Relaxed structures from a DFT study of Bi on W's site at the 1/2⟨111⟩ 71° mixed dislocation in W (Im-3m)

They can include metastable forms and reference structures, such as a clean host or a free molecule. Learned potentials proposed many of the starting structures, and made any amorphous part.

The defect in the dipole's cell (BiW608), relaxed in PBEsol with the first 426 atoms held:
609
Lattice="37.532 0 -0.4553 1.2473 31.2353 0.4388 0 0 8.1959" pbc="T T T"
W 36.922 8.81 -0.157
W 33.022 10.916 -0.154
W 36.726 13.341 -0.213
W 25.342 1.913 -0.13
W 33.29 2.059 -0.055
W 29.279 4.149 -0.1
W 21.42 4.219 -0.142
W 37.208 4.397 -0.07
W 25.363 6.362 -0.116
W 33.159 6.452 -0.11
W 17.566 6.561 -0.118
W 29.231 8.595 -0.12
W 21.526 8.669 -0.101
W 25.385 10.83 -0.106
W 17.797 11.057 -0.054
W 29.192 13.066 -0.135
W 21.614 13.177 -0.065
W 37.399 0.061 0.01
W 13.908 8.953 -0.039
W 6.756 9.249 0.12
W 10.371 11.446 0.058
W 2.994 11.273 0.212
W 26.29 24.372 0.174
W 22.369 26.709 0.159
W 22.564 31.059 0.244
W 3.523 6.744 0.343
W 26.559 28.706 0.284
W 30.724 26.583 0.443
W 30.574 30.956 0.372
W 3.838 2.419 0.469
W 34.691 28.949 0.456
W 7.907 4.784 0.565
W 35.304 20.107 0.642
W 34.958 24.601 0.555
W 20.04 2.066 0.737
W 11.978 2.424 0.666
W 35.546 11.012 0.735
W 35.432 15.554 0.689
W 31.661 17.626 0.715
W 31.445 22.164 0.694
W 27.98 1.911 0.811
W 24.043 4.155 0.781
W 31.907 4.207 0.823
W 16.131 4.413 0.751
W 27.957 6.356 0.797
W 20.171 6.474 0.792
W 35.771 6.537 0.798
W 12.288 6.76 0.789
W 24.091 8.611 0.802
W 31.803 8.641 0.783
W 16.423 8.842 0.838
W 27.934 10.818 0.79
W 20.313 10.959 0.836
W 24.13 13.098 0.822
W 31.718 13.124 0.751
W 27.919 15.289 0.785
W 24.166 17.601 0.849
W 27.91 19.725 0.782
W 35.968 2.169 0.872
W 12.826 11.303 0.92
W 20.399 15.504 0.876
W 24.369 22.143 0.865
W 9.076 9.259 1.008
W 1.271 26.945 0.972
W 5.451 11.428 1.072
W 1.678 13.475 1.123
W 1.591 18.018 1.079
W 25.101 26.576 1.12
W 21.138 28.942 1.104
W 1.912 8.925 1.174
W 25.244 30.956 1.188
W 2.36 4.516 1.311
W 6.277 6.861 1.318
W 29.261 28.708 1.277
W 33.258 31.059 1.315
W 2.561 0.18 1.399
W 6.558 2.53 1.437
W 29.542 24.377 1.395
W 33.459 26.722 1.402
W 37.383 29.07 1.386
W 37.806 20.226 1.523
W 33.908 22.313 1.539
W 37.581 24.701 1.46
W 14.682 2.297 1.61
W 10.719 4.663 1.593
W 34.229 13.221 1.635
W 37.92 15.684 1.569
W 34.142 17.763 1.59
W 30.37 19.81 1.641
W 22.698 1.971 1.667
W 30.627 1.967 1.747
W 26.66 4.128 1.707
W 18.784 4.309 1.671
W 34.549 4.293 1.742
W 22.768 6.404 1.702
W 30.556 6.389 1.712
W 14.949 6.658 1.708
W 26.66 8.584 1.707
W 18.968 8.748 1.732
W 34.368 8.715 1.682
W 30.483 10.849 1.685
W 22.843 10.88 1.731
W 26.659 13.057 1.709
W 30.436 15.331 1.663
W 26.661 17.521 1.716
W 26.745 21.979 1.705
W 11.452 9.096 1.848
W 15.3 11.17 1.795
W 19.111 13.28 1.779
W 22.894 15.396 1.759
W 22.994 19.936 1.793
W 7.911 11.514 1.931
W 23.532 24.479 1.924
W 4.376 9.074 2.019
W 4.16 13.613 1.998
W 23.842 28.814 2.048
W 19.877 31.177 2.043
W 0.517 11.131 2.072
W 27.912 26.455 2.149
W 27.909 30.916 2.146
W 0.861 6.637 2.158
W 31.981 28.82 2.245
W 35.952 31.177 2.249
W 1.129 2.289 2.257
W 5.096 4.655 2.27
W 36.144 26.841 2.329
W 9.261 2.533 2.429
W 36.43 22.428 2.415
W 32.297 24.494 2.371
W 17.369 2.176 2.541
W 9.531 6.867 2.54
W 36.726 13.341 2.519
W 32.94 15.429 2.542
W 36.627 17.897 2.471
W 32.826 19.965 2.501
W 25.342 1.913 2.602
W 29.279 4.149 2.632
W 21.42 4.219 2.59
W 13.451 4.529 2.555
W 25.363 6.362 2.616
W 33.159 6.452 2.622
W 17.566 6.561 2.614
W 29.231 8.595 2.612
W 21.526 8.669 2.631
W 36.922 8.81 2.575
W 25.385 10.83 2.626
W 33.022 10.916 2.578
W 29.192 13.066 2.597
W 25.4 15.314 2.639
W 29.167 17.53 2.582
W 29.065 21.989 2.593
W 37.399 0.061 2.742
W 33.29 2.059 2.677
W 37.208 4.397 2.662
W 13.908 8.953 2.693
W 17.797 11.057 2.678
W 21.614 13.177 2.667
W 21.683 17.723 2.705
W 25.449 19.793 2.655
W 10.371 11.446 2.79
W 2.529 29.18 2.769
W 6.756 9.249 2.852
W 2.994 11.273 2.944
W 2.88 15.809 2.904
W 26.289 24.372 2.905
W 22.369 26.709 2.891
W 26.559 28.706 3.016
W 22.564 31.059 2.976
W 3.523 6.744 3.075
W 30.574 30.956 3.104
W 3.838 2.419 3.201
W 30.724 26.583 3.175
W 34.69 28.949 3.188
W 7.907 4.784 3.297
W 34.958 24.601 3.287
W 11.978 2.424 3.398
W 35.432 15.554 3.421
W 31.661 17.626 3.447
W 35.304 20.107 3.374
W 31.445 22.164 3.426
W 27.98 1.911 3.543
W 20.04 2.066 3.469
W 24.043 4.155 3.513
W 16.131 4.413 3.483
W 27.957 6.356 3.529
W 20.171 6.474 3.524
W 35.771 6.537 3.53
W 12.288 6.76 3.521
W 24.091 8.611 3.534
W 31.803 8.641 3.515
W 27.934 10.818 3.522
W 35.546 11.012 3.467
W 31.718 13.124 3.483
W 27.919 15.289 3.517
W 27.909 19.725 3.514
W 35.968 2.169 3.604
W 31.907 4.207 3.555
W 16.423 8.842 3.57
W 20.313 10.959 3.568
W 24.13 13.098 3.554
W 20.399 15.504 3.608
W 24.166 17.601 3.581
W 24.369 22.143 3.597
W 9.076 9.259 3.741
W 12.826 11.303 3.652
W 1.271 26.945 3.704
W 5.451 11.428 3.804
W 1.591 18.018 3.811
W 21.138 28.942 3.835
W 1.912 8.925 3.906
W 1.678 13.475 3.855
W 25.101 26.576 3.852
W 25.244 30.956 3.92
W 2.36 4.516 4.043
W 6.277 6.861 4.05
W 29.261 28.708 4.009
W 33.258 31.059 4.047
W 2.561 0.18 4.131
W 29.542 24.378 4.127
W 33.459 26.722 4.134
W 37.383 29.07 4.118
W 6.558 2.53 4.169
W 37.581 24.701 4.192
W 14.682 2.297 4.342
W 10.719 4.663 4.325
W 37.92 15.684 4.301
W 34.142 17.763 4.322
W 37.806 20.226 4.255
W 33.908 22.313 4.271
W 22.698 1.971 4.399
W 26.66 4.128 4.439
W 18.784 4.309 4.403
W 22.768 6.404 4.434
W 30.556 6.389 4.444
W 14.949 6.658 4.44
W 26.66 8.584 4.439
W 34.368 8.715 4.414
W 30.483 10.849 4.417
W 26.659 13.057 4.441
W 34.229 13.221 4.367
W 30.436 15.331 4.395
W 26.661 17.521 4.448
W 30.37 19.81 4.373
W 26.745 21.979 4.436
W 30.627 1.967 4.479
W 34.549 4.293 4.474
W 18.968 8.748 4.464
W 22.843 10.88 4.463
W 15.3 11.17 4.526
W 19.111 13.28 4.511
W 22.894 15.396 4.491
W 22.995 19.936 4.525
W 11.452 9.096 4.58
W 7.911 11.514 4.663
W 4.16 13.613 4.73
W 23.532 24.479 4.656
W 4.376 9.074 4.751
W 0.517 11.131 4.804
W 23.842 28.814 4.78
W 19.877 31.177 4.775
W 0.861 6.637 4.89
W 27.912 26.455 4.881
W 27.908 30.916 4.878
W 1.129 2.289 4.989
W 5.096 4.655 5.002
W 31.981 28.82 4.977
W 35.952 31.177 4.981
W 36.43 22.428 5.147
W 32.297 24.494 5.102
W 36.144 26.841 5.061
W 9.261 2.533 5.161
W 36.627 17.897 5.203
W 32.826 19.965 5.233
W 25.342 1.913 5.334
W 17.369 2.176 5.273
W 21.42 4.219 5.322
W 13.451 4.529 5.287
W 25.363 6.362 5.348
W 17.566 6.561 5.346
W 9.53 6.866 5.272
W 29.231 8.595 5.344
W 36.922 8.81 5.307
W 33.022 10.916 5.31
W 29.192 13.066 5.329
W 36.726 13.341 5.251
W 32.94 15.429 5.274
W 29.167 17.53 5.314
W 29.065 21.989 5.325
W 33.29 2.059 5.409
W 29.279 4.149 5.364
W 37.207 4.397 5.394
W 33.159 6.452 5.354
W 21.526 8.669 5.363
W 13.908 8.953 5.425
W 25.385 10.83 5.358
W 17.797 11.057 5.41
W 21.614 13.177 5.399
W 25.4 15.314 5.371
W 21.683 17.723 5.437
W 25.449 19.793 5.387
W 37.399 0.061 5.474
W 10.371 11.446 5.522
W 2.529 29.18 5.501
W 6.756 9.249 5.584
W 2.88 15.809 5.636
W 26.29 24.372 5.637
W 22.369 26.709 5.623
W 2.994 11.273 5.676
W 26.559 28.706 5.748
W 22.564 31.059 5.708
W 3.523 6.744 5.807
W 30.574 30.956 5.836
W 3.838 2.419 5.933
W 30.724 26.583 5.907
W 34.69 28.949 5.92
W 7.907 4.784 6.029
W 34.958 24.601 6.019
W 11.978 2.424 6.13
W 35.304 20.107 6.106
W 20.04 2.066 6.201
W 24.043 4.155 6.245
W 16.131 4.413 6.215
W 31.803 8.641 6.246
W 35.546 11.012 6.199
W 31.718 13.124 6.215
W 27.919 15.289 6.249
W 35.432 15.554 6.153
W 31.661 17.626 6.179
W 27.909 19.725 6.246
W 31.445 22.164 6.158
W 27.98 1.911 6.275
W 35.968 2.169 6.336
W 31.907 4.207 6.287
W 27.957 6.356 6.261
W 20.171 6.474 6.256
W 35.771 6.537 6.262
W 12.288 6.76 6.253
W 24.091 8.611 6.266
W 16.423 8.842 6.302
W 27.934 10.818 6.254
W 20.313 10.959 6.3
W 24.13 13.098 6.286
W 20.399 15.504 6.34
W 24.166 17.601 6.313
W 24.369 22.143 6.329
W 12.826 11.303 6.384
W 1.271 26.945 6.436
W 9.076 9.26 6.472
W 5.451 11.428 6.536
W 1.591 18.018 6.543
W 1.912 8.925 6.638
W 1.678 13.475 6.587
W 25.101 26.576 6.584
W 21.138 28.942 6.567
W 29.261 28.708 6.741
W 25.244 30.956 6.652
W 2.36 4.516 6.775
W 6.277 6.861 6.782
W 33.258 31.059 6.779
W 2.561 0.18 6.863
W 6.558 2.53 6.901
W 29.542 24.377 6.859
W 37.581 24.701 6.924
W 33.459 26.722 6.866
W 37.383 29.07 6.85
W 37.92 15.684 7.033
W 37.806 20.226 6.987
W 33.908 22.313 7.003
W 22.698 1.971 7.132
W 14.682 2.297 7.074
W 18.784 4.309 7.135
W 10.719 4.663 7.057
W 34.368 8.715 7.146
W 30.483 10.849 7.149
W 34.229 13.221 7.099
W 30.436 15.331 7.127
W 34.142 17.763 7.054
W 30.37 19.81 7.105
W 30.627 1.967 7.211
W 26.66 4.128 7.171
W 34.549 4.293 7.206
W 22.768 6.404 7.166
W 30.556 6.389 7.176
W 14.949 6.658 7.172
W 26.66 8.584 7.171
W 18.968 8.748 7.196
W 22.843 10.88 7.195
W 26.659 13.057 7.173
W 19.111 13.28 7.243
W 22.894 15.396 7.223
W 26.661 17.521 7.18
W 26.745 21.979 7.169
W 11.452 9.096 7.312
W 15.3 11.17 7.259
W 22.995 19.936 7.257
W 7.911 11.514 7.395
W 23.532 24.479 7.388
W 4.376 9.074 7.483
W 0.517 11.131 7.536
W 4.16 13.613 7.462
W 23.842 28.814 7.512
W 19.877 31.177 7.507
W 0.861 6.637 7.622
W 27.912 26.455 7.613
W 27.909 30.916 7.61
W 1.129 2.289 7.721
W 5.096 4.655 7.734
W 31.981 28.82 7.709
W 35.952 31.177 7.713
W 32.297 24.494 7.835
W 36.144 26.841 7.793
W 9.261 2.532 7.893
W 36.627 17.897 7.935
W 36.43 22.428 7.879
W 17.369 2.176 8.005
W 13.451 4.529 8.019
W 9.531 6.866 8.004
W 32.94 15.429 8.006
W 29.167 17.53 8.046
W 32.826 19.965 7.965
W 25.4 15.314 8.103
W 25.449 19.793 8.119
W 29.065 21.989 8.057
W 21.683 17.723 8.169
W 2.529 29.18 8.234
W 2.88 15.809 8.368
W 6.652 13.705 0.131
W 7.91 0.327 0.568
W 15.944 0.064 0.671
W 16.62 13.392 0.892
W 16.714 17.955 0.935
W 20.525 20.068 0.919
W 9.159 13.714 0.997
W 12.928 15.836 0.955
W 9.156 18.171 1.007
W 12.986 20.34 0.992
W 5.332 20.389 1.029
W 1.45 22.523 1.032
W 16.867 22.491 0.984
W 9.142 22.655 1.018
W 20.876 24.581 1.006
W 5.258 24.852 1.003
W 13.062 24.853 1.024
W 17.042 26.934 1.043
W 9.153 27.122 1.01
W 5.19 29.275 0.968
W 13.124 29.275 1.047
W 5.383 15.905 1.051
W 10.575 0.285 1.526
W 15.423 15.73 1.837
W 19.203 17.845 1.822
W 11.654 13.636 1.864
W 7.897 15.942 1.932
W 11.692 18.124 1.896
W 15.52 20.269 1.881
W 7.872 20.414 1.93
W 19.409 22.397 1.879
W 4.012 22.598 1.931
W 15.665 24.775 1.929
W 7.846 24.889 1.922
W 3.911 27.033 1.891
W 11.779 27.102 1.938
W 7.834 29.337 1.906
W 4.102 18.113 1.964
W 11.729 22.631 1.982
W 19.691 26.827 1.963
W 15.784 29.178 1.977
W 5.244 0.284 2.342
W 13.257 0.185 2.468
W 14.137 13.511 2.739
W 17.913 15.617 2.722
W 10.416 15.92 2.805
W 14.207 18.06 2.775
W 6.628 18.168 2.848
W 18.031 20.184 2.766
W 10.427 20.393 2.819
W 21.915 22.286 2.753
W 6.588 22.644 2.831
W 14.313 22.569 2.814
W 18.261 24.677 2.83
W 2.656 24.788 2.822
W 10.447 24.895 2.831
W 6.538 27.097 2.813
W 10.475 29.331 2.843
W 6.653 13.706 2.864
W 2.795 20.321 2.867
W 14.402 27.022 2.852
W 18.456 29.065 2.903
W 7.91 0.327 3.301
W 15.945 0.064 3.404
W 16.621 13.391 3.624
W 9.159 13.713 3.73
W 12.929 15.839 3.688
W 16.711 17.955 3.667
W 9.162 18.18 3.74
W 20.525 20.067 3.652
W 12.986 20.342 3.713
W 16.854 22.49 3.717
W 9.142 22.655 3.739
W 20.876 24.582 3.739
W 5.258 24.85 3.736
W 13.062 24.852 3.744
W 9.159 27.113 3.743
W 5.189 29.275 3.701
W 5.382 15.905 3.785
W 5.332 20.391 3.762
W 1.45 22.523 3.764
W 17.04 26.936 3.777
W 13.126 29.273 3.78
W 10.576 0.285 4.258
W 11.655 13.636 4.595
W 15.424 15.728 4.567
W 19.202 17.845 4.553
W 11.689 18.124 4.617
W 15.522 20.272 4.603
W 19.404 22.397 4.608
W 11.731 22.628 4.571
W 15.666 24.771 4.649
W 7.848 24.893 4.642
W 3.911 27.033 4.623
W 7.837 29.333 4.636
W 7.899 15.946 4.662
W 4.101 18.114 4.695
W 7.874 20.411 4.651
W 4.008 22.598 4.66
W 19.691 26.827 4.694
W 11.775 27.102 4.66
W 15.787 29.183 4.706
W 5.244 0.284 5.074
W 13.258 0.184 5.201
W 14.138 13.512 5.472
W 17.912 15.617 5.454
W 10.419 15.918 5.538
W 14.211 18.052 5.509
W 18.03 20.181 5.499
W 10.428 20.392 5.541
W 21.915 22.286 5.485
W 14.312 22.568 5.536
W 6.536 27.096 5.546
W 6.653 13.707 5.596
W 6.625 18.169 5.581
W 2.795 20.322 5.6
W 6.575 22.644 5.564
W 18.261 24.679 5.563
W 2.657 24.787 5.555
W 10.446 24.896 5.552
W 14.409 27.032 5.585
W 18.456 29.065 5.637
W 10.476 29.333 5.576
W 7.91 0.325 6.033
W 15.946 0.065 6.136
W 16.621 13.39 6.356
W 12.927 15.837 6.418
W 16.713 17.956 6.398
W 20.524 20.069 6.383
W 13.011 20.29 6.419
W 16.869 22.489 6.441
W 9.082 22.655 6.444
W 5.191 29.274 6.432
W 9.159 13.715 6.461
W 5.383 15.906 6.516
W 9.155 18.167 6.464
W 5.333 20.389 6.492
W 1.448 22.523 6.496
W 20.874 24.581 6.47
W 5.258 24.853 6.466
W 13.096 24.904 6.451
W 17.042 26.934 6.507
W 9.15 27.126 6.466
W 13.124 29.274 6.511
W 10.575 0.286 6.99
W 11.655 13.635 7.328
W 15.422 15.732 7.299
W 19.203 17.844 7.286
W 15.521 20.269 7.341
W 19.402 22.397 7.342
W 7.9 15.947 7.395
W 4.1 18.113 7.427
W 11.691 18.121 7.355
W 7.873 20.412 7.388
W 4.014 22.598 7.392
Bi 11.729 22.633 7.373
W 15.666 24.773 7.386
W 7.847 24.892 7.38
W 19.692 26.828 7.427
W 3.91 27.034 7.355
W 11.777 27.102 7.397
W 15.784 29.177 7.438
W 7.837 29.332 7.37
W 5.243 0.286 7.805
W 13.257 0.183 7.933
W 14.137 13.513 8.203
W 17.911 15.618 8.186
W 14.214 18.045 8.246
W 18.03 20.18 8.232
W 21.917 22.286 8.216
W 10.419 15.919 8.271
W 6.625 18.169 8.313
W 2.796 20.323 8.332
W 10.402 20.341 8.31
W 6.572 22.643 8.302
W 14.373 22.566 8.305
W 18.261 24.679 8.296
W 2.658 24.787 8.287
W 10.414 24.947 8.321
W 14.411 27.035 8.324
W 6.536 27.095 8.278
W 10.477 29.332 8.308
W 18.454 29.065 8.369

The defect in the perfect supercell (BiW215), relaxed in PBEsol with the first 36 atoms held:
216
Lattice="20.6059 0 -0.9107 11.5908 20.0759 0 0 0 8.1959" pbc="T T T"
W 7.727 8.923 0
W 11.591 11.153 0
W 23.182 13.384 0
W 19.318 15.615 0
W 10.303 8.923 0.911
W 6.439 11.153 0.911
W 18.03 13.384 0.911
W 21.894 15.615 0.911
W 9.015 6.692 1.821
W 9.015 11.153 1.821
W 20.606 13.384 1.821
W 20.606 17.845 1.821
W 7.727 8.923 2.732
W 11.591 11.153 2.732
W 23.182 13.384 2.732
W 19.318 15.615 2.732
W 10.303 8.923 3.643
W 6.439 11.153 3.643
W 18.03 13.384 3.643
W 21.894 15.615 3.643
W 9.015 6.692 4.553
W 9.015 11.153 4.553
W 20.606 13.384 4.553
W 20.606 17.845 4.553
W 7.727 8.923 5.464
W 11.591 11.153 5.464
W 23.182 13.384 5.464
W 19.318 15.615 5.464
W 10.303 8.923 6.375
W 6.439 11.153 6.375
W 18.03 13.384 6.375
W 21.894 15.615 6.375
W 9.015 6.692 7.285
W 9.015 11.153 7.285
W 20.606 13.384 7.285
W 20.606 17.845 7.285
W 7.729 -0.001 0.001
W 3.881 2.231 -0.005
W 11.59 2.232 -0.003
Bi 19.318 2.231 0
W 7.729 4.462 0.001
W 15.439 4.471 0.001
W 3.868 6.696 0
W 11.588 6.694 0
W 19.318 6.708 0
W 15.453 8.926 0.003
W 23.184 8.927 -0.003
W 19.318 11.156 0
W 7.726 13.381 0
W 15.456 13.381 0
W 11.591 15.608 0.001
W 27.043 15.611 0.003
W 15.458 17.841 0
W 23.179 17.845 0
W 27.03 20.069 0.001
W 10.301 0 0.91
W 6.44 2.23 0.914
W 14.15 2.231 0.916
W 2.591 4.468 0.91
W 10.302 4.462 0.91
W 17.991 4.532 0.938
W 6.442 6.693 0.911
W 14.163 6.696 0.911
W 21.902 6.707 0.913
W 18.03 8.929 0.91
W 14.165 11.156 0.911
W 21.895 11.156 0.91
W 10.303 13.381 0.911
W 25.756 13.382 0.911
W 14.168 15.611 0.909
W 10.303 17.829 0.911
W 18.033 17.843 0.911
W 25.753 17.841 0.912
W 29.582 20.009 0.94
W 14.182 20.067 0.911
W 12.873 -0.001 1.822
W 1.364 2.23 1.849
W 9.018 2.231 1.82
W 16.723 2.232 1.832
W 5.156 4.463 1.822
W 12.873 4.463 1.822
W 20.617 4.478 1.833
W 16.737 6.703 1.825
W 5.153 8.925 1.821
W 12.876 8.927 1.822
W 20.608 8.929 1.821
W 16.742 11.156 1.822
W 24.471 11.155 1.821
W 12.879 13.381 1.822
W 9.013 15.609 1.822
W 16.744 15.612 1.821
W 24.467 15.613 1.822
W 12.887 17.83 1.825
W 28.326 17.835 1.825
W 16.747 20.074 1.822
W 7.73 -0.001 2.733
W 3.874 2.23 2.735
W 11.586 2.231 2.732
W 7.73 4.461 2.732
W 15.439 4.469 2.738
W 3.868 6.696 2.731
W 11.589 6.694 2.733
W 19.321 6.709 2.737
W 15.45 8.931 2.735
W 23.184 8.927 2.73
W 19.318 11.156 2.732
W 7.726 13.38 2.732
W 15.455 13.384 2.732
W 11.591 15.61 2.733
W 27.04 15.606 2.736
W 15.459 17.84 2.733
W 23.18 17.844 2.733
W 11.601 20.059 2.743
W 27.029 20.07 2.738
W 19.316 2.229 2.803
W 10.301 -0.001 3.642
W 6.448 2.23 3.645
W 14.165 2.231 3.641
W 2.589 4.472 3.648
W 10.3 4.463 3.642
W 18.021 4.477 3.644
W 6.441 6.692 3.643
W 14.165 6.699 3.642
W 21.896 6.694 3.638
W 18.028 8.927 3.641
W 14.166 11.155 3.644
W 21.895 11.158 3.641
W 10.302 13.382 3.643
W 25.757 13.384 3.643
W 14.168 15.61 3.641
W 10.303 17.829 3.65
W 18.032 17.845 3.643
W 25.755 17.84 3.642
W 14.179 20.066 3.648
W 29.611 20.061 3.645
W 5.156 0 4.553
W 12.874 0.001 4.554
W 1.306 2.23 4.555
W 9.015 2.231 4.553
W 16.724 2.232 4.553
W 5.156 4.46 4.553
W 12.874 4.461 4.554
W 20.617 4.478 4.551
W 16.742 6.693 4.557
W 5.154 8.925 4.552
W 12.875 8.925 4.555
W 20.611 8.928 4.555
W 16.743 11.157 4.555
W 24.47 11.154 4.553
W 12.878 13.38 4.552
W 9.01 15.61 4.552
W 16.746 15.612 4.552
W 24.466 15.612 4.555
W 12.879 17.844 4.551
W 28.331 17.844 4.559
W 19.321 2.233 5.394
W 7.73 -0.002 5.465
W 3.865 2.23 5.466
W 11.582 2.231 5.462
W 7.729 4.463 5.465
W 15.442 4.472 5.46
W 3.866 6.698 5.465
W 11.589 6.693 5.464
W 19.317 6.709 5.458
W 15.453 8.928 5.466
W 23.187 8.931 5.46
W 19.319 11.155 5.463
W 7.726 13.379 5.465
W 15.454 13.383 5.463
W 11.593 15.611 5.466
W 27.043 15.61 5.466
W 15.456 17.839 5.466
W 23.18 17.845 5.464
W 11.6 20.06 5.464
W 27.032 20.066 5.459
W 10.3 0 6.374
W 6.445 2.23 6.375
W 14.156 2.231 6.373
W 2.592 4.468 6.369
W 10.3 4.462 6.374
W 18.02 4.478 6.365
W 6.441 6.694 6.374
W 14.162 6.697 6.375
W 21.901 6.703 6.372
W 18.029 8.928 6.375
W 14.166 11.153 6.375
W 21.895 11.157 6.374
W 10.303 13.382 6.375
W 25.756 13.382 6.375
W 14.171 15.607 6.372
W 10.3 17.828 6.37
W 18.032 17.843 6.374
W 25.753 17.842 6.376
W 14.182 20.069 6.37
W 29.61 20.06 6.364
W 5.157 -0.002 7.285
W 12.874 -0.002 7.285
W 1.307 2.229 7.275
W 9.013 2.231 7.286
W 16.666 2.232 7.259
W 5.157 4.463 7.285
W 12.874 4.464 7.285
W 20.645 4.529 7.257
W 16.734 6.708 7.282
W 5.154 8.925 7.285
W 12.877 8.925 7.286
W 20.608 8.928 7.285
W 16.742 11.156 7.285
W 24.47 11.155 7.286
W 12.879 13.382 7.285
W 9.013 15.609 7.286
W 16.745 15.611 7.285
W 24.468 15.613 7.286
W 12.884 17.834 7.283
W 28.325 17.831 7.284
W 11.629 20.007 8.17
